Relaxed crystal structures

Mg4ZrPd15 (P4/mmm), relaxed in r2SCAN:
{"group": "P4/mmm", "cell": {"a": 3.964, "c": 19.554}, "sites": [["Mg", "2g", 0, 0, 0.2031], ["Mg", "2g", 0, 0, 0.4005], ["Zr", "1a", 0, 0, 0], ["Pd", "1c", 0.5, 0.5, 0], ["Pd", "2e", 0, 0.5, 0.5], ["Pd", "2h", 0.5, 0.5, 0.2022], ["Pd", "2h", 0.5, 0.5, 0.4015], ["Pd", "4i", 0, 0.5, 0.1016], ["Pd", "4i", 0, 0.5, 0.3019]]}

Y3ZrPd12 (P4/mmm), relaxed in r2SCAN:
{"group": "P4/mmm", "cell": {"a": 4.069, "c": 16.31}, "sites": [["Y", "1a", 0, 0, 0], ["Y", "2g", 0, 0, 0.2519], ["Zr", "1b", 0, 0, 0.5], ["Pd", "1c", 0.5, 0.5, 0], ["Pd", "1d", 0.5, 0.5, 0.5], ["Pd", "2h", 0.5, 0.5, 0.2541], ["Pd", "4i", 0, 0.5, 0.1269], ["Pd", "4i", 0, 0.5, 0.3817]]}

ZrPd3In2 (P-3m1), relaxed in r2SCAN:
{"group": "P-3m1", "cell": {"a": 4.657, "c": 11.333}, "sites": [["Zr", "2d", "1/3", "2/3", 0.166], ["Pd", "2c", 0, 0, 0.2524], ["Pd", "2d", "1/3", "2/3", 0.4154], ["Pd", "2d", "1/3", "2/3", 0.9141], ["In", "1a", 0, 0, 0], ["In", "1b", 0, 0, 0.5], ["In", "2d", "1/3", "2/3", 0.6682]]}

ZrPd8In7 (Pm-3m), relaxed in r2SCAN:
{"group": "Pm-3m", "cell": {"a": 6.557}, "sites": [["Zr", "1a", 0, 0, 0], ["In", "1b", 0.5, 0.5, 0.5], ["In", "3c", 0, 0.5, 0.5], ["In", "3d", 0.5, 0, 0], ["Pd", "8g", 0.248, 0.248, 0.248]]}

MgZr3Pd12 (P4/mmm), relaxed in r2SCAN:
{"group": "P4/mmm", "cell": {"a": 3.989, "c": 15.919}, "sites": [["Mg", "1a", 0, 0, 0], ["Zr", "1b", 0, 0, 0.5], ["Zr", "2g", 0, 0, 0.2433], ["Pd", "1c", 0.5, 0.5, 0], ["Pd", "1d", 0.5, 0.5, 0.5], ["Pd", "2h", 0.5, 0.5, 0.2505], ["Pd", "4i", 0, 0.5, 0.1248], ["Pd", "4i", 0, 0.5, 0.3751]]}

La3ZrPd12 (Im-3m), relaxed in r2SCAN:
{"group": "Im-3m", "cell": {"a": 8.304}, "sites": [["Zr", "2a", 0, 0, 0], ["La", "6b", 0, 0.5, 0.5], ["Pd", "24h", 0, 0.2437, 0.2437]]}
